Relaxed point defects in Cd2Te3ZnGaSb (Pmn21)

Each is one defect in a periodic cell, named by the atoms that it adds and removes. Nearby atoms may have rearranged, and its site needn't be the most stable one. Unless it was free, the lattice is the bulk crystal's, which may come from another functional.

One interstitial H atom (Cd16Ga8HSb8Te24Zn8, charge +1), loosely relaxed in r2SCAN+rVV10:
65
Lattice="-8.8626 0 6.259 8.8626 0 6.259 0 18.0553 0" pbc="T T T"
Cd 0.001 1.199 0.038
Cd 0.005 14.453 0.035
Te -2.209 1.198 1.737
Te 2.21 1.198 1.737
Te -2.208 14.433 1.735
Te 2.215 14.434 1.735
Ga -2.321 8.072 2.96
Ga 2.326 8.076 2.96
Zn -2.216 12.172 3.068
Zn 2.217 12.173 3.069
Cd -2.248 3.603 3.164
Cd 2.255 3.603 3.164
Cd -2.218 16.847 3.166
Cd 2.223 16.847 3.167
Sb 0.004 8.22 4.331
Sb -4.439 7.921 4.558
Sb 4.446 7.922 4.558
Te -4.416 12.195 4.592
Te 0 12.172 4.595
Te 4.417 12.195 4.593
Te 0.003 3.546 4.845
Te 0.001 16.823 4.848
Te -4.422 3.601 4.901
Te 4.426 3.601 4.9
Te -4.431 16.848 4.857
Te 4.434 16.848 4.858
H 0.005 6.677 5.19
Zn -4.439 5.882 6.188
Zn 4.44 5.882 6.187
Ga -4.417 10.026 6.154
Ga 4.423 10.026 6.155
Cd 0 1.136 6.311
Cd -4.431 1.168 6.319
Cd 4.432 1.169 6.32
Ga 0.004 10.068 6.271
Cd 0.003 14.438 6.311
Cd 4.433 14.45 6.306
Cd -4.425 14.45 6.306
Zn 0 5.477 6.564
Sb -6.628 10.175 7.641
Sb 6.635 10.172 7.642
Te -6.649 5.866 7.725
Te 6.649 5.865 7.723
Sb -2.237 10.144 7.696
Sb 2.245 10.142 7.696
Te -2.266 5.867 7.783
Te 2.267 5.865 7.783
Te -2.213 1.186 7.999
Te 2.212 1.186 7.999
Te -2.213 14.42 8.006
Te 2.217 14.418 8.005
Ga -2.2 8.074 9.332
Ga 2.205 8.071 9.332
Zn -2.216 12.166 9.363
Zn 2.219 12.164 9.362
Cd -2.209 16.837 9.434
Cd 2.213 16.835 9.432
Cd -2.228 3.568 9.462
Cd 2.234 3.566 9.462
Sb 0.003 7.923 10.818
Te 0.001 12.184 10.863
Te 0.002 3.624 11.135
Te 0.002 16.859 11.123
Ga 0.003 10.013 12.429
Zn 0.001 5.894 12.455

One interstitial H atom (Cd16Ga8HSb8Te24Zn8, charge -1), loosely relaxed in r2SCAN+rVV10:
65
Lattice="-8.8626 0 6.259 8.8626 0 6.259 0 18.0553 0" pbc="T T T"
Cd 0.005 1.212 0.075
Cd 0.018 14.431 0.052
Te 2.132 5.858 1.568
Te 2.251 1.182 1.728
Te -2.205 14.438 1.749
Te 2.253 14.429 1.735
Te -2.218 1.228 1.769
Ga -2.2 8.08 3.02
Ga 2.131 8.057 3.127
Zn -2.323 12.174 3.124
Zn 2.211 12.175 3.115
Cd -2.303 3.637 3.241
Cd 2.208 3.568 3.201
Cd 2.22 16.838 3.17
Cd -2.226 16.854 3.18
Sb -4.43 7.888 4.426
Sb 4.431 7.929 4.53
Sb -0.061 7.911 4.615
Te -0.033 12.188 4.591
Te 4.429 12.181 4.627
Te -4.432 12.043 4.676
Te -0.02 3.615 4.887
Te 4.432 3.629 4.899
Te -4.43 16.863 4.889
Te 0.004 16.861 4.876
Te 4.431 16.861 4.88
Te -4.43 3.8 5.022
Cd -4.43 1.29 6.201
Zn 0.004 5.878 6.248
Zn 4.433 5.935 6.212
Ga -0.01 10.024 6.194
Ga 4.432 9.977 6.196
Cd -4.428 14.359 6.193
Cd -0.002 1.209 6.335
Cd 4.433 1.208 6.323
Cd -0.014 14.432 6.311
Cd 4.432 14.443 6.319
Zn -4.43 6.352 6.562
Ga -4.429 9.363 6.614
H -4.43 7.947 7.487
Te 2.223 5.873 7.737
Te 6.641 5.872 7.738
Sb -6.697 10.133 7.75
Sb -2.162 10.135 7.75
Sb 2.207 10.172 7.67
Sb 6.657 10.172 7.672
Te -2.133 5.853 7.829
Te -2.251 1.18 7.987
Te 2.22 1.225 8.028
Te -2.25 14.427 7.996
Te 2.207 14.437 8.009
Ga 2.197 8.08 9.28
Ga -2.135 8.056 9.383
Zn -2.213 12.174 9.378
Zn 2.322 12.172 9.382
Cd -2.217 16.836 9.429
Cd 2.227 16.852 9.442
Cd -2.204 3.564 9.465
Cd 2.311 3.636 9.496
Sb 0.057 7.912 10.873
Te 0.031 12.187 10.851
Te 0.026 3.617 11.144
Te -0.005 16.862 11.137
Zn -0.005 5.879 12.505
Ga 0.011 10.022 12.455

One interstitial H atom (Cd16Ga8HSb8Te24Zn8, atomic moments summing to 0.5 μB), loosely relaxed in r2SCAN+rVV10:
65
Lattice="-8.8626 0 6.259 8.8626 0 6.259 0 18.0553 0" pbc="T T T"
Cd 0.002 1.191 0.041
Cd 0.004 14.422 0.021
Te -2.215 1.177 1.731
Te 2.216 1.178 1.733
Te -2.207 14.411 1.726
Te 2.213 14.41 1.726
Ga -2.329 8.032 2.957
Ga 2.329 8.033 2.958
Zn -2.168 12.147 3.083
Zn 2.177 12.144 3.082
Cd -2.207 3.586 3.171
Cd 2.214 3.587 3.172
Cd -2.212 16.824 3.158
Cd 2.218 16.823 3.156
Sb 0 8.433 4.147
Sb -4.44 7.905 4.562
Sb 4.442 7.913 4.563
Te -4.39 12.189 4.577
Te 4.396 12.194 4.579
Te 0.003 12.262 4.64
Te 0.002 16.846 4.849
Te -4.403 3.59 4.89
Te 0.003 3.572 4.881
Te 4.407 3.593 4.892
Te -4.414 16.837 4.871
Te 4.417 16.839 4.871
H -0.001 6.934 5.35
Zn -4.429 5.869 6.201
Zn 4.43 5.874 6.199
Ga -4.41 10.023 6.153
Ga 4.421 10.028 6.154
Ga 0.002 10.073 6.222
Cd -4.418 1.174 6.318
Cd 0.001 1.163 6.31
Cd 4.419 1.176 6.317
Cd -4.418 14.424 6.305
Cd 4.425 14.427 6.308
Cd 0.003 14.484 6.349
Zn -0.001 5.694 6.419
Sb -6.612 10.148 7.646
Sb 6.625 10.148 7.648
Te -6.647 5.829 7.705
Te 6.647 5.828 7.706
Sb -2.225 10.122 7.697
Sb 2.233 10.123 7.693
Te -2.267 5.845 7.789
Te 2.266 5.845 7.786
Te -2.209 1.175 8.014
Te 2.21 1.174 8.014
Te -2.222 14.414 8.029
Te 2.225 14.413 8.03
Ga -2.212 8.046 9.333
Ga 2.216 8.047 9.33
Zn -2.228 12.138 9.365
Zn 2.232 12.135 9.364
Cd -2.237 3.574 9.462
Cd 2.243 3.574 9.461
Cd -2.222 16.83 9.45
Cd 2.226 16.83 9.451
Sb 0.003 7.92 10.813
Te 0.002 12.155 10.858
Te 0.002 3.608 11.132
Te 0.001 16.843 11.129
Zn 0.001 5.89 12.45
Ga 0.006 9.992 12.457
